Relaxed point defects in La4O4ICl3 (P4mm)

Each is one defect in a periodic cell, named by the atoms that it adds and removes. Nearby atoms may have rearranged, and its site needn't be the most stable one. Unless it was free, the lattice is the bulk crystal's, which may come from another functional.

One O vacancy (Cl24I8La32O31, charge +2), relaxed in r2SCAN+rVV10:
95
Lattice="8.2178 8.2178 0 -8.2178 8.2178 0 0 0 14.9134" pbc="T T T"
O 0.073 1.961 1.118
O -2.056 4.11 1.104
O 2.055 4.117 1.133
O -0.001 6.157 1.109
O 4.112 6.157 1.109
O -4.183 6.262 1.117
O -2.027 8.218 1.079
O 2.056 8.218 1.11
O 6.139 8.219 1.08
O -4.181 10.18 1.119
O 0 10.28 1.109
O 4.111 10.282 1.107
O -2.053 12.327 1.107
O 2.056 12.321 1.137
O 0.073 14.474 1.118
La -2.056 6.174 2.296
La 2.056 6.196 2.319
La 6.167 6.174 2.298
La 2.055 10.24 2.32
La -2.055 10.263 2.297
La 6.165 10.264 2.296
La 2.056 2.238 2.403
La 2.055 14.204 2.404
Cl -0.005 4.122 3.641
Cl 4.115 4.122 3.642
Cl -8.069 8.219 3.573
Cl -4.254 8.219 3.575
Cl -0.014 8.218 3.641
Cl 4.126 8.219 3.641
Cl -0.004 12.314 3.642
Cl 4.115 12.316 3.641
Cl -2.028 2.036 5.434
Cl -2.077 6.182 5.434
Cl -2.078 10.255 5.435
Cl -2.028 14.4 5.434
Cl 2.056 2.092 5.478
Cl 2.056 6.167 5.457
Cl 2.056 10.269 5.457
Cl 2.056 14.345 5.478
La 0 4.114 6.777
La 4.111 4.114 6.778
La -4.105 8.218 6.77
La 0.002 8.218 6.772
La 4.109 8.218 6.772
La 8.215 8.218 6.77
La 0 12.322 6.777
La 4.112 12.322 6.777
O -0.002 2.055 7.997
O -2.053 4.109 7.999
O 2.055 4.113 8.005
O -4.104 6.162 7.996
O -0.001 6.164 8
O 4.112 6.164 8.001
O -6.163 8.217 7.985
O -2.055 8.218 7.997
O 2.056 8.218 8.002
O 6.166 8.218 7.997
O -4.105 10.273 7.997
O -0.001 10.272 8
O 4.113 10.272 8.001
O -2.054 12.327 7.999
O 2.056 12.321 8.003
O -0.003 14.381 7.997
La -2.055 2.054 9.184
La 2.055 2.055 9.173
La -2.052 6.163 9.184
La 2.055 6.165 9.188
La 6.163 6.164 9.184
La -2.052 10.272 9.183
La 2.055 10.27 9.187
La 2.056 14.378 9.17
I -0.002 0.002 11.079
I -4.123 4.136 11.112
I 0.021 4.081 11.109
I -4.104 8.221 11.073
I 0.001 8.217 11.092
I 4.105 8.218 11.086
I -4.123 12.302 11.111
I 0.015 12.352 11.107
Cl 2.056 6.136 13.519
Cl -2.04 6.156 13.502
Cl 6.151 6.155 13.503
Cl -2.039 10.281 13.504
Cl 2.055 10.3 13.519
Cl 6.15 10.282 13.503
Cl -6.164 6.369 13.657
Cl -6.162 10.069 13.659
La -3.89 8.217 14.645
La 8.001 8.221 14.647
La 0.002 4.115 14.8
La 4.11 4.113 14.8
La 0.044 8.219 14.774
La 4.067 8.218 14.774
La 0.003 12.325 14.801
La 4.105 12.325 14.796

One Cl vacancy (Cl23I8La32O32, charge +1), loosely relaxed in r2SCAN+rVV10:
95
Lattice="8.2178 8.2178 0 -8.2178 8.2178 0 0 0 14.9134" pbc="T T T"
O 0.022 2.055 0.988
O 2.054 4.087 0.994
O -6.163 8.239 0.991
O -4.133 10.273 0.994
O -2.055 4.12 1.126
O -4.1 6.164 1.126
O -0.008 6.168 1.125
O 4.118 6.167 1.126
O -2.053 8.211 1.126
O 2.056 8.215 1.134
O 6.163 8.21 1.126
O -0.001 10.273 1.136
O 4.113 10.274 1.134
O -2.052 12.338 1.126
O 2.056 12.331 1.135
O -0.009 14.381 1.125
La 2.05 2.052 2.221
La -2.042 2.057 2.287
La -6.163 6.178 2.29
La -2.054 6.166 2.342
La 2.055 6.151 2.291
La 6.164 6.165 2.343
La -2.066 10.275 2.289
La 2.056 10.273 2.331
Cl 0.022 0.023 3.629
Cl 0.022 4.088 3.629
Cl 4.087 4.087 3.629
Cl -4.13 8.241 3.629
Cl -4.103 4.115 3.673
Cl -0.004 8.214 3.673
Cl 4.115 8.215 3.674
Cl -0.004 12.333 3.673
Cl -2.043 2.054 5.467
Cl 2.055 2.055 5.47
Cl -6.163 6.175 5.467
Cl -2.054 6.164 5.473
Cl 2.056 6.153 5.467
Cl 6.164 6.164 5.474
Cl -2.065 10.273 5.467
Cl 2.056 10.273 5.479
La 0.003 0.002 6.762
La -4.109 4.109 6.769
La 0.002 4.107 6.759
La 4.108 4.109 6.761
La -4.111 8.22 6.761
La 0.001 8.219 6.769
La 4.109 8.218 6.771
La 0.001 12.328 6.769
O -0.002 2.055 7.999
O -2.048 4.111 8.005
O 2.055 4.11 7.999
O -4.106 6.168 8.005
O -0.003 6.158 8.004
O 4.111 6.158 8.008
O -6.162 8.215 7.999
O -2.059 8.214 8.003
O 2.055 8.215 7.999
O 6.17 8.215 8.006
O -4.108 10.273 7.997
O -0.003 10.273 7.998
O 4.111 10.272 7.998
O -2.059 12.329 8.007
O 2.054 12.33 7.998
O -0.002 14.387 8.007
La 2.054 2.054 9.156
La -6.162 6.162 9.181
La -2.055 6.163 9.186
La 2.052 6.165 9.18
La 6.164 6.164 9.186
La -2.056 10.269 9.178
La 2.053 10.273 9.18
La 6.161 10.272 9.182
I -0.006 12.334 11.049
I 0.055 0.06 11.134
I -4.107 4.11 11.061
I 0.059 4.051 11.134
I 4.054 4.054 11.14
I 0.002 8.217 11.06
I 4.113 8.213 11.063
I -4.164 8.281 11.142
Cl -2.054 6.165 13.492
Cl 2.056 6.203 13.505
Cl 6.162 6.164 13.491
Cl -2.017 10.274 13.505
Cl 2.056 10.273 13.515
Cl 6.124 10.274 13.504
Cl 2.057 14.343 13.505
La -0.065 4.175 14.793
La 4.173 4.175 14.794
La -4.044 8.155 14.792
La 0.015 8.235 14.804
La 4.095 8.235 14.803
La 8.153 8.156 14.79
La 0.015 12.313 14.805
La 4.094 12.314 14.804

One Cl vacancy (Cl23I8La32O32, charge -1), loosely relaxed in r2SCAN+rVV10:
95
Lattice="8.2178 8.2178 0 -8.2178 8.2178 0 0 0 14.9134" pbc="T T T"
O 0.004 2.055 1.137
O -2.055 4.109 1.12
O 2.053 4.105 1.139
O -4.11 6.162 1.12
O -0.001 6.162 1.121
O 4.108 6.162 1.121
O -6.164 8.222 1.137
O -2.055 8.219 1.121
O 2.054 8.217 1.114
O 6.162 8.218 1.121
O -4.113 10.273 1.138
O -0.002 10.273 1.115
O 4.108 10.273 1.115
O -2.056 12.326 1.119
O 2.054 12.328 1.114
O 0 14.38 1.12
La -2.051 2.054 2.306
La -6.164 6.169 2.307
La -2.056 6.165 2.305
La 2.053 6.161 2.307
La 6.163 6.164 2.304
La -2.059 10.272 2.31
La 2.052 10.271 2.297
La 2.055 2.055 2.411
Cl 0.008 0.009 3.663
Cl 0.007 4.1 3.664
Cl 4.1 4.101 3.664
Cl -4.119 8.226 3.664
Cl 0 8.218 3.659
Cl 4.108 8.218 3.659
Cl 0.001 12.327 3.659
Cl 4.107 12.326 3.658
Cl -2.056 6.162 5.452
Cl 2.053 6.173 5.453
Cl 6.163 6.164 5.451
Cl -2.043 10.273 5.454
Cl 2.054 10.272 5.454
Cl 6.151 10.272 5.454
Cl 2.054 14.37 5.453
La 0.042 0.043 6.716
La 0.041 4.065 6.719
La 4.064 4.066 6.72
La -4.153 8.259 6.717
La -4.106 4.113 6.759
La -0.006 8.212 6.756
La 4.113 8.212 6.756
La -0.004 12.332 6.758
O -0.033 2.054 8.018
O -2.06 4.105 7.975
O 2.053 4.141 8.016
O -4.113 6.158 7.976
O 0.004 6.167 7.975
O 4.105 6.171 7.975
O -6.163 8.185 8.016
O -2.05 8.22 7.975
O 2.053 8.224 7.982
O 6.16 8.222 7.976
O -4.078 10.272 8.012
O 0.009 10.272 7.98
O 4.101 10.271 7.982
O -2.05 12.326 7.97
O 2.054 12.319 7.983
O 0.003 14.379 7.974
La 2.055 2.055 9.107
La -2.053 6.162 9.138
La 6.162 6.162 9.137
La 2.055 6.165 9.165
La -2.051 10.276 9.158
La 2.055 10.272 9.165
La 6.159 10.275 9.166
La 2.055 14.378 9.164
I -4.107 4.113 11.061
I 0.007 4.105 11.057
I 4.104 4.104 11.076
I -8.217 8.216 11.061
I -4.113 8.219 11.073
I -0.001 8.213 11.063
I 4.113 8.212 11.068
I -0.004 12.332 11.061
Cl -2.05 2.052 13.512
Cl -6.164 6.172 13.51
Cl -2.056 6.165 13.516
Cl 2.055 6.16 13.511
Cl 6.163 6.162 13.515
Cl -6.161 10.268 13.504
Cl -2.064 10.273 13.511
Cl 2.054 10.269 13.509
La 0.01 0.014 14.818
La -4.107 4.111 14.797
La 0.012 4.096 14.813
La 4.094 4.097 14.813
La -4.121 8.23 14.818
La -0.004 8.216 14.801
La 4.111 8.215 14.801
La -0.002 12.328 14.798

One I vacancy (Cl24I7La32O32, charge +1), loosely relaxed in r2SCAN+rVV10:
95
Lattice="8.2178 8.2178 0 -8.2178 8.2178 0 0 0 14.9134" pbc="T T T"
O 0.001 2.06 1.144
O -2.057 4.102 1.1
O 2.06 4.103 1.099
O -4.114 6.159 1.102
O 0.002 6.16 1.103
O 4.117 6.158 1.101
O -6.155 8.218 1.144
O -2.056 8.217 1.106
O 2.059 8.217 1.103
O 6.158 8.216 1.146
O -4.112 10.275 1.102
O 0.002 10.274 1.105
O 4.117 10.275 1.1
O -2.056 12.33 1.101
O 2.06 12.33 1.1
O 0.001 14.372 1.142
La -2.058 2.059 2.313
La 2.061 2.06 2.312
La -2.051 6.164 2.285
La 2.055 6.164 2.284
La -2.05 10.269 2.288
La 2.054 10.269 2.285
La -2.055 14.372 2.313
La 2.057 14.375 2.31
Cl -4.108 4.108 3.67
Cl 0.002 4.111 3.682
Cl -8.215 8.217 3.693
Cl -4.106 8.216 3.683
Cl 0.002 8.216 3.668
Cl 4.109 8.216 3.682
Cl -4.107 12.326 3.671
Cl 0.002 12.323 3.683
Cl -2.044 2.044 5.502
Cl -6.17 6.17 5.502
Cl -2.051 6.164 5.478
Cl 2.055 6.163 5.478
Cl -6.169 10.264 5.503
Cl -2.051 10.27 5.479
Cl 2.054 10.269 5.478
Cl -2.043 14.389 5.503
La -4.107 4.107 6.721
La -4.106 12.326 6.724
La 0.002 4.11 6.753
La -8.215 8.217 6.783
La -4.104 8.217 6.757
La 0.001 8.217 6.751
La 4.108 8.216 6.754
La 0.002 12.321 6.755
O 0.001 2.04 8.05
O -2.058 4.11 7.979
O 2.062 4.109 7.983
O -4.105 6.155 7.979
O 0.003 6.157 7.998
O 4.109 6.157 7.982
O -6.175 8.215 8.049
O -2.056 8.217 7.997
O 2.061 8.215 7.996
O -4.105 10.278 7.982
O 0.004 10.275 7.998
O 4.109 10.276 7.978
O -2.058 12.324 7.981
O 2.063 12.323 7.981
O 0.002 14.395 8.05
O 6.181 8.215 8.05
La -2.09 2.09 9.151
La -6.125 6.126 9.153
La -2.051 6.165 9.174
La 2.055 6.165 9.176
La -6.127 10.305 9.153
La -2.05 10.269 9.174
La 2.058 10.267 9.175
La -2.089 14.342 9.153
I 0.008 4.03 11.048
I -4.104 4.108 11.075
I -4.187 8.216 11.062
I 0.002 8.214 11.061
I 4.192 8.212 11.061
I -4.106 12.325 11.066
I 0.001 12.403 11.051
Cl -6.232 6.236 13.453
Cl -2.057 6.16 13.475
Cl 2.06 6.16 13.475
Cl -6.235 10.197 13.452
Cl 6.237 10.197 13.453
Cl -2.057 10.273 13.474
Cl 2.062 10.273 13.476
Cl -1.98 14.454 13.451
La -4.108 4.109 14.785
La 0.001 4.099 14.795
La -4.116 8.218 14.795
La -0.001 8.219 14.786
La 4.121 8.216 14.795
La -4.106 12.325 14.786
La 0.001 12.335 14.794
La -8.216 8.218 14.862

One I vacancy (Cl24I7La32O32, charge -1), loosely relaxed in r2SCAN+rVV10:
95
Lattice="8.2178 8.2178 0 -8.2178 8.2178 0 0 0 14.9134" pbc="T T T"
O 0.002 2.051 1.11
O -2.053 4.108 1.104
O 2.057 4.107 1.104
O -4.106 6.161 1.105
O 0.001 6.159 1.105
O 4.111 6.161 1.104
O -6.163 8.217 1.111
O -2.054 8.216 1.103
O 2.056 8.216 1.102
O 6.167 8.216 1.111
O -4.106 10.273 1.104
O 0.001 10.271 1.103
O 4.111 10.273 1.104
O -2.054 12.326 1.103
O 2.058 12.326 1.104
O 0.002 14.38 1.11
La -2.053 2.052 2.298
La -6.161 6.163 2.298
La -2.053 6.163 2.297
La 2.057 6.163 2.293
La -6.159 10.27 2.298
La -2.052 10.27 2.295
La 2.055 10.27 2.292
La -2.052 14.38 2.3
Cl 4.103 8.217 3.65
Cl 0.003 4.11 3.65
Cl -8.216 8.217 3.662
Cl -4.1 8.217 3.652
Cl 0.002 8.217 3.659
Cl -4.108 12.326 3.657
Cl 0.003 12.32 3.65
Cl 4.11 12.324 3.657
Cl -2.071 2.07 5.449
Cl -6.142 6.144 5.448
Cl -6.143 10.288 5.449
Cl -2.071 14.362 5.448
Cl -2.048 6.163 5.466
Cl 2.051 6.164 5.466
Cl -2.049 10.269 5.467
Cl 2.052 10.268 5.466
La -4.106 4.108 6.808
La 0.001 4.118 6.766
La -4.097 8.214 6.769
La 0 8.215 6.792
La 4.101 8.214 6.767
La -4.106 12.327 6.806
La 0.002 12.317 6.766
La 0.001 16.432 6.816
O 0.001 2.095 7.927
O -6.119 8.216 7.931
O 6.122 8.218 7.932
O 0.003 14.337 7.929
O -2.049 4.106 8.014
O 2.053 4.106 8.016
O -4.107 6.165 8.015
O 0.002 6.166 8.019
O 4.111 6.166 8.015
O -2.047 8.217 8.017
O 2.049 8.218 8.014
O -4.106 10.268 8.015
O 0.005 10.266 8.016
O 4.109 10.266 8.013
O -2.049 12.328 8.014
O 2.053 12.325 8.015
La -1.998 1.998 9.207
La -2.063 6.149 9.186
La -6.216 6.218 9.206
La 2.066 6.153 9.186
La -6.22 10.214 9.205
La -2.059 10.285 9.186
La 2.066 10.282 9.192
La -1.994 14.438 9.204
I -4.107 4.115 11.063
I 0.008 4.066 11.066
I -4.15 8.215 11.07
I 0.005 8.213 11.08
I 4.153 8.214 11.071
I -4.106 12.326 11.066
I 0.004 12.368 11.07
Cl -6.181 6.188 13.489
Cl -2.053 6.163 13.496
Cl 2.056 6.163 13.495
Cl 6.185 6.186 13.49
Cl -6.18 10.246 13.489
Cl 6.186 10.246 13.491
Cl -2.054 10.272 13.494
Cl 2.055 10.269 13.496
La -4.109 4.109 14.783
La 0.002 4.099 14.785
La 4.109 4.108 14.784
La -8.214 8.218 14.77
La -4.117 8.217 14.788
La 0 8.215 14.787
La 4.119 8.218 14.788
La 0.003 12.335 14.785

One La vacancy (Cl24I8La31O32, charge -3), loosely relaxed in r2SCAN+rVV10:
95
Lattice="8.2178 8.2178 0 -8.2178 8.2178 0 0 0 14.9134" pbc="T T T"
O 0.001 2.059 1.097
O -2.051 4.104 1.115
O 2.053 4.104 1.114
O -4.111 6.164 1.114
O 0.001 6.164 1.115
O 4.113 6.164 1.115
O -6.156 8.216 1.097
O -2.051 8.217 1.115
O 2.052 8.217 1.115
O 6.158 8.216 1.097
O -4.111 10.269 1.114
O 0.001 10.269 1.114
O 4.113 10.269 1.114
O -2.053 12.329 1.115
O 2.053 12.328 1.113
O 0.001 14.375 1.097
La -2.058 6.157 2.3
La 2.06 6.158 2.3
La -6.174 10.258 2.323
La -2.058 10.276 2.301
La 2.06 10.276 2.302
La 6.176 10.257 2.324
La -2.041 14.392 2.326
La 2.043 14.391 2.324
Cl -4.108 4.108 3.597
Cl 0.002 4.101 3.623
Cl -8.216 8.217 3.576
Cl -4.114 8.216 3.623
Cl 0.001 8.216 3.632
Cl 4.116 8.216 3.623
Cl -4.109 12.325 3.597
Cl 0.001 12.332 3.622
Cl -2.112 2.113 5.449
Cl -6.101 6.102 5.449
Cl -2.042 6.172 5.421
Cl 2.045 6.172 5.421
Cl -6.103 10.33 5.45
Cl -2.043 10.259 5.421
Cl 2.045 10.26 5.421
Cl -2.113 14.32 5.449
La -4.106 12.326 6.746
La 4.11 12.323 6.744
La 0 4.023 6.78
La -4.191 8.216 6.781
La 0.002 8.216 6.78
La 4.193 8.218 6.779
La 0.002 12.408 6.777
O -2.077 4.132 7.98
O 2.08 4.13 7.979
O -4.082 6.136 7.978
O 4.085 6.139 7.978
O 0.002 6.16 7.983
O -2.054 8.216 7.982
O 2.057 8.215 7.983
O -4.085 10.295 7.979
O 0.001 10.273 7.983
O 4.085 10.295 7.981
O -2.076 12.301 7.979
O 2.08 12.3 7.98
O 0.001 2.271 8.175
O -5.943 8.216 8.174
O 5.946 8.217 8.174
O 0.002 14.16 8.175
La -2.017 2.017 9.144
La -2.066 6.15 9.144
La 2.07 6.147 9.143
La -6.197 6.199 9.144
La 6.199 6.198 9.143
La -6.199 10.233 9.146
La -2.068 10.283 9.142
La 2.069 10.282 9.143
I 0.004 4.142 11.116
I -4.076 8.22 11.13
I 0.002 8.214 11.078
I 4.082 8.217 11.126
I 8.216 8.216 11.117
I -4.109 12.323 11.094
I 0.001 12.295 11.115
I 4.108 12.321 11.085
Cl -6.154 6.154 13.518
Cl -2.053 6.165 13.541
Cl 2.055 6.164 13.54
Cl 6.155 6.155 13.517
Cl -6.152 10.279 13.517
Cl -2.053 10.269 13.54
Cl 2.053 10.269 13.541
Cl 6.155 10.277 13.517
La -4.108 4.108 14.809
La 0.001 4.104 14.795
La -8.217 8.217 14.801
La -4.111 8.216 14.795
La 0 8.216 14.799
La 4.113 8.216 14.797
La -4.109 12.325 14.808
La -0.002 12.332 14.797

One interstitial O atom (Cl24I8La32O33, charge -2), loosely relaxed in r2SCAN+rVV10:
97
Lattice="8.2178 8.2178 0 -8.2178 8.2178 0 0 0 14.9134" pbc="T T T"
O 0.051 2.094 1.104
O -2.052 4.108 1.135
O -4.155 6.122 1.105
O 0.002 6.178 1.144
O 4.114 6.179 1.144
O -4.155 10.311 1.104
O 0.002 10.255 1.144
O 4.114 10.255 1.144
O -2.052 12.325 1.135
O 0.051 14.339 1.104
O 2.057 4.165 1.175
O -2.009 8.217 1.162
O 2.056 8.217 1.156
O 6.126 8.217 1.161
O 2.057 12.269 1.176
O -6.161 8.217 1.384
La -2.01 2.031 2.262
La 2.057 2.075 2.339
La -2.093 6.184 2.261
La 2.058 6.18 2.322
La -2.093 10.249 2.261
La 2.058 10.253 2.322
La -2.01 14.402 2.262
La 2.057 14.358 2.339
Cl -0.006 4.119 3.704
Cl 4.117 4.119 3.704
Cl -4.064 8.217 3.727
Cl 0.003 8.217 3.712
Cl 4.109 8.217 3.712
Cl 8.177 8.217 3.727
Cl -0.006 12.314 3.704
Cl 4.117 12.315 3.704
Cl -2.052 2.06 5.477
Cl -6.165 6.167 5.484
Cl -2.056 6.156 5.476
Cl 2.055 6.159 5.482
Cl -6.164 10.267 5.484
Cl -2.056 10.278 5.475
Cl 2.054 10.275 5.482
Cl -2.052 14.374 5.477
La 0 4.107 6.74
La 4.106 4.111 6.74
La -8.213 8.218 6.746
La -4.118 8.217 6.746
La -0.002 8.217 6.73
La 4.113 8.219 6.73
La -0.001 12.326 6.74
La 4.106 12.323 6.739
O -2.056 4.107 7.946
O -2.057 8.217 7.949
O -2.056 12.327 7.947
O 0.01 2.055 7.972
O 2.053 4.108 7.977
O -4.123 6.16 7.967
O 0.001 6.169 7.957
O 4.106 6.171 7.96
O -6.165 8.217 7.99
O 2.054 8.218 7.966
O 6.164 8.217 7.955
O -4.122 10.274 7.968
O 0 10.264 7.958
O 4.106 10.264 7.961
O 2.053 12.326 7.976
O 0.009 14.38 7.971
La -2.051 2.052 9.14
La -2.062 6.165 9.134
La 2.052 6.168 9.146
La -2.062 10.269 9.137
La 2.051 10.267 9.147
La -2.051 14.382 9.14
La 2.055 2.058 9.174
La 2.054 14.377 9.174
I -0.036 4.152 10.971
I 4.14 4.158 10.965
I -4.098 8.216 10.995
I -0.009 8.215 11.015
I 4.121 8.219 11.007
I 8.21 8.215 10.99
I -0.03 12.281 10.97
I 4.142 12.278 10.959
Cl 2.056 2.752 13.288
Cl 2.057 13.68 13.287
Cl -2.054 2.066 13.493
Cl -2.05 6.15 13.493
Cl 2.055 6.276 13.488
Cl 2.055 10.156 13.488
Cl -2.05 10.283 13.493
Cl -2.055 14.367 13.494
O -6.16 8.216 13.616
La -8.003 8.217 14.684
La -4.317 8.216 14.681
La 0.02 4.141 14.818
La 4.094 4.14 14.817
La -0.019 8.217 14.825
La 4.134 8.217 14.826
La 0.02 12.292 14.817
La 4.094 12.293 14.818

One interstitial Cl atom (Cl25I8La32O32, charge +1), relaxed in r2SCAN+rVV10:
97
Lattice="8.2178 8.2178 0 -8.2178 8.2178 0 0 0 14.9134" pbc="T T T"
O -0.044 2.033 1.048
O 2.037 4.126 0.97
O 4.057 6.117 1.005
O -6.183 8.173 1.048
O 6.107 8.171 1.049
O -4.091 10.254 0.97
O -2.1 12.275 1.005
O -0.046 14.324 1.049
O -2.085 4.093 1.075
O -4.124 6.132 1.074
O -0.032 6.136 1.078
O -2.081 8.184 1.077
O 2.027 8.193 1.082
O -0.023 10.244 1.081
O 4.075 10.254 1.072
O 2.037 12.292 1.072
La 2.096 2.095 2.036
La 6.036 6.036 2.18
La 2.021 6.139 2.245
La -2.078 10.238 2.244
La 6.103 10.263 2.223
La 2.046 14.32 2.223
La -2.075 6.142 2.277
La 2.024 10.241 2.278
Cl -0.273 16.161 3.305
Cl 4.083 4.082 3.621
Cl 4.092 8.17 3.639
Cl -0.047 12.309 3.639
Cl 0.042 4.089 3.667
Cl -0.019 8.198 3.659
Cl -4.129 8.26 3.666
Cl 4.096 12.313 3.662
Cl 0.994 0.994 4.52
Cl -2.063 6.156 5.479
Cl 2.08 6.161 5.508
Cl 6.181 6.181 5.52
Cl 6.17 10.202 5.478
Cl -2.057 10.297 5.508
Cl 2.051 10.269 5.482
Cl 1.984 14.388 5.479
Cl 2.292 2.293 5.775
La -0.013 4.145 6.82
La -4.076 8.204 6.822
La 0.007 8.225 6.773
La 4.111 8.224 6.807
La 0.007 12.328 6.807
La 4.107 12.325 6.775
La 4.206 4.206 6.865
La 8.151 8.151 7.017
O -2.059 4.115 8.02
O -4.104 6.158 8.021
O -0.006 6.171 8.024
O -2.048 8.212 8.023
O 2.057 8.22 8.016
O 0.003 10.274 8.015
O 4.114 10.281 8.018
O 2.062 12.332 8.018
O -0.006 2.071 8.053
O 2.071 4.14 8.052
O 4.133 6.187 8.089
O -6.148 8.212 8.054
O 6.132 8.209 8.137
O -4.078 10.289 8.052
O -2.031 12.35 8.089
O -0.009 14.349 8.136
La -2.074 2.087 9.247
La 2.075 2.075 9.213
La -6.133 6.143 9.248
La -2.052 6.166 9.215
La 2.045 6.181 9.226
La -2.037 10.262 9.225
La 2.055 10.272 9.195
La 6.153 6.153 9.343
I 0.018 0.017 11.095
I -0.003 4.108 11.084
I 4.09 4.09 11.097
I -4.11 8.214 11.083
I -0.005 8.212 11.076
I 4.078 8.243 11.104
I 0.023 12.297 11.104
I 4.105 12.322 11.091
Cl -2.073 6.144 13.448
Cl 6.145 6.145 13.414
Cl 2.013 6.172 13.422
Cl -2.045 10.23 13.422
Cl 2.023 2.022 13.471
Cl 2.033 10.25 13.466
Cl 6.13 10.262 13.458
Cl 2.044 14.347 13.457
La 4.094 4.093 14.638
La -0.058 4.108 14.72
La -4.109 8.159 14.72
La 4.063 8.205 14.735
La 8.17 8.169 14.747
La -0.012 12.28 14.736
La 4.082 12.299 14.744
La -0.023 8.193 14.759

One interstitial Cl atom (Cl25I8La32O32, charge -1), relaxed in r2SCAN+rVV10:
97
Lattice="8.2178 8.2178 0 -8.2178 8.2178 0 0 0 14.9134" pbc="T T T"
O 0.016 2.072 1.148
O -4.126 6.148 1.143
O -4.122 10.29 1.15
O 0.018 14.366 1.14
O -2.052 4.109 1.19
O 2.056 4.153 1.222
O -0.002 6.183 1.184
O 4.113 6.185 1.181
O -6.163 8.221 1.204
O -2.032 8.218 1.199
O 2.056 8.216 1.192
O 6.142 8.218 1.196
O -0.002 10.25 1.185
O 4.113 10.249 1.183
O -2.055 12.327 1.191
O 2.055 12.28 1.222
La -2.047 2.058 2.342
La 2.055 2.073 2.339
La -2.059 6.159 2.341
La -2.058 10.277 2.345
La -2.047 14.378 2.34
La 2.053 14.362 2.334
La 2.056 6.181 2.367
La 2.056 10.253 2.367
Cl 0 0 3.685
Cl -4.104 4.108 3.695
Cl -0.003 4.111 3.697
Cl -4.108 8.217 3.686
Cl 0.001 8.217 3.705
Cl 4.111 8.218 3.705
Cl -4.104 12.33 3.697
Cl -0.003 12.326 3.695
Cl -2.05 2.056 5.452
Cl -6.163 6.169 5.454
Cl -2.057 6.163 5.452
Cl 2.055 6.157 5.462
Cl -6.163 10.268 5.455
Cl -2.057 10.274 5.452
Cl 2.055 10.281 5.461
Cl -2.05 14.382 5.452
La 0.012 4.106 6.727
La 4.098 4.107 6.727
La -8.212 8.219 6.74
La -4.113 8.217 6.74
La 0.014 8.219 6.718
La 4.097 8.219 6.719
La 0.011 12.334 6.727
La 4.099 12.333 6.727
O 0.013 2.061 7.943
O -2.053 4.11 7.908
O -4.121 6.159 7.944
O 0.019 6.165 7.936
O 4.091 6.165 7.937
O -2.031 8.218 7.9
O 6.142 8.219 7.902
O -4.121 10.279 7.941
O 0.019 10.273 7.933
O 4.091 10.273 7.935
O -2.055 12.33 7.907
O 0.012 14.378 7.945
O 2.055 4.102 7.97
O -6.163 8.218 7.973
O 2.055 8.219 7.963
O 2.055 12.337 7.969
La -2.037 6.161 9.097
La 2.055 6.167 9.147
La 6.147 6.162 9.099
La -2.039 10.278 9.094
La 2.055 10.272 9.145
La 6.148 10.277 9.096
La 2.055 2.057 9.156
La -6.163 6.163 9.158
I -3.924 8.225 10.837
I 8.035 8.224 10.841
I -4.054 4.065 10.954
I -0.043 4.151 10.963
I 0.02 8.217 11.012
I 4.09 8.218 11.011
I -0.051 12.283 10.958
I -4.065 12.369 10.963
Cl -6.161 8.168 13.038
Cl 2.055 2.852 13.38
Cl 2.054 13.503 13.35
Cl -2.053 2.051 13.542
Cl -2.056 6.169 13.543
Cl 6.166 6.167 13.541
Cl 2.055 6.291 13.542
Cl 2.054 10.118 13.542
Cl -2.055 10.267 13.543
La 4.099 8.217 14.844
La 0.007 4.16 14.857
La 4.104 4.159 14.858
La -4.094 8.223 14.888
La 0.011 8.216 14.85
La 8.206 8.222 14.885
La 0.005 12.272 14.859
La 4.105 12.273 14.859

One interstitial I atom (Cl24I9La32O32, charge +1), loosely relaxed in r2SCAN+rVV10:
97
Lattice="8.2178 8.2178 0 -8.2178 8.2178 0 0 0 14.9134" pbc="T T T"
O 0 2.054 1.134
O 0 6.169 1.141
O -0.001 10.265 1.141
O -0.001 14.38 1.134
O -2.04 4.12 1.178
O 2.041 4.12 1.176
O -4.094 6.17 1.203
O 4.093 6.168 1.201
O -6.173 8.217 1.158
O -2.04 8.217 1.157
O 2.039 8.217 1.158
O 6.171 8.217 1.158
O -4.095 10.266 1.2
O 4.095 10.266 1.202
O -2.042 12.314 1.176
O 2.041 12.314 1.177
La -2.058 2.057 2.329
La 2.058 2.059 2.326
La -2.045 6.173 2.342
La 2.045 6.172 2.341
La 6.158 6.158 2.327
La -2.047 10.261 2.341
La 2.046 10.262 2.341
La 2.057 14.376 2.326
Cl -0.001 0 3.671
Cl -4.11 4.109 3.675
Cl 0 4.103 3.677
Cl 4.108 4.108 3.675
Cl -4.118 8.218 3.678
Cl -0.001 8.218 3.68
Cl 4.115 8.218 3.678
Cl -0.001 12.332 3.677
Cl -2.039 6.173 5.439
Cl 2.037 6.173 5.439
Cl -2.04 10.264 5.44
Cl 2.037 10.265 5.439
Cl -2.043 2.055 5.455
Cl 2.041 2.055 5.455
Cl -2.044 14.382 5.454
Cl 2.042 14.382 5.454
La -4.109 4.109 6.642
La 4.107 4.11 6.642
La -0.001 0.001 6.703
La -0.001 4.135 6.693
La -4.101 8.219 6.655
La -0.001 8.218 6.706
La 4.098 8.219 6.655
La -0.002 12.307 6.693
O -0.001 2.077 7.944
O -2.064 4.14 7.908
O 2.062 4.14 7.909
O -4.09 6.165 7.868
O 4.088 6.165 7.868
O -6.171 8.219 7.934
O -2.067 8.219 7.925
O 2.065 8.218 7.925
O 6.169 8.22 7.934
O -4.093 10.273 7.871
O 4.09 10.273 7.871
O -2.064 12.297 7.908
O 2.062 12.296 7.907
O -0.001 14.361 7.946
O -0.001 6.174 7.957
O -0.002 10.265 7.955
La -6.105 6.124 9.009
La 6.102 6.125 9.009
La -6.109 10.313 9.016
La 6.106 10.314 9.016
La -2.077 6.187 9.095
La 2.075 6.187 9.095
La -2.078 10.25 9.094
La 2.075 10.25 9.094
I -4.113 4.113 10.991
I 4.112 4.114 10.993
I -4.199 8.219 11
I -0.002 8.211 11.037
I 4.196 8.218 10.999
I 0.001 4.456 11.128
I -0.005 11.964 11.133
I 0 1.383 11.391
I 0 15.018 11.391
Cl -2.087 6.187 13.544
Cl 2.085 6.188 13.543
Cl -2.089 10.244 13.545
Cl 2.088 10.244 13.546
Cl -5.998 6.096 13.659
Cl 5.997 6.096 13.658
Cl -6.005 10.342 13.654
Cl 6.004 10.342 13.654
La 0 8.217 14.824
La -4.107 4.11 14.878
La 0 4.138 14.868
La 4.108 4.108 14.875
La -4.083 8.218 14.86
La 4.081 8.218 14.86
La 8.216 8.217 14.904
La 0 12.296 14.87
